Crystal record: KLiCdS2 (P3m1)

KLiCdS2 was built from CsLiCdS2 (P3m1; itself a constructed crystal) by replacing Cs by K.

Method
VASP relaxed the cell in r2SCAN, with PBE PAW potentials (Li_sv, S, K_sv, Cd), a 520 eV cutoff, Gaussian smearing of 0.02 eV. That geometry also served for the hybrid HSE06 (Quantum ESPRESSO).

Computing times, on virtual CPUs of a shared Intel Xeon server
Method | k-points | One run
r2SCAN (VASP) | 7×7×3 | not given
rSCAN (Quantum ESPRESSO) | 7×7×3 | 3.4 min on 1 CPU
MS1 (VASP) | 7×7×3 | not given
HSE06 (Quantum ESPRESSO) | 4×4×2 | 3 min on 4 CPUs
TPSSh (VASP) | 4×4×2 | not given
One run is the wall time to compute the 5-atom cell from scratch, at fixed geometry with those k-points, plus any analysis of its bands, orbitals and charges, which differs between methods. Semilocal runs correct the energies, forces and stresses of TPSSh (VASP) for a coarse k-mesh, and a single run's time leaves them out.

The formation energy's elemental references include the S8 molecule. A mobility here is the drift mobility that phonons alone allow, with no impurities, defects or alloy disorder; a Hall mobility can be 0.6 to 2 times that. It is from the Boltzmann equation at the r2SCAN geometry, with bands fitted to a separate HSE06 run and spin–orbit coupling added. The phonons and couplings are PBEsol's, as the program for them takes no meta-GGA. The phonons are adjusted to match the speeds of sound and zone-centre vibrations of r2SCAN (VASP), and PBEsol's permittivity is lowered by a rule tuned to measured ones. In tests with r2SCAN the mobility was 0.7 to 1.2 times the highest measured one for the purest crystals (Si, Ge, GaAs and InP). Across 33 crystals this ratio was typically 1.3, as it was with PBEsol, and between 0.8 and 5 in four cases out of five. A change of under about 10% can be numerical.

Structure
The crystal is trigonal, P3m1 (No. 156), with a = 4.193 Å, c = 7.651 Å. Its sites are Li 1b (1/3, 2/3, 0.338); S 1b (1/3, 2/3, 0.715), 1c (2/3, 1/3, 0.268); Cd 1c (2/3, 1/3, 0.595); K 1a (0, 0, 0.001).

Properties
Band gap (eV): r2SCAN gives 2.13, HSE06 gives 2.56
Formation energy (eV/atom): r2SCAN gives −1.238
Volume per atom (Å³): r2SCAN gives 23.30
Electron mobility at 300 K (mean over directions), in cm²/(V s): r2SCAN gives 127

In r2SCAN the gap is direct; the valence edge is mainly S p; the conduction edge is mainly Cd s and S s. LDA in the program GPAW disagrees on the volume per atom, giving 21.56 Å³.

Stability
At 0 K, r2SCAN finds no imaginary vibration at the zone centre.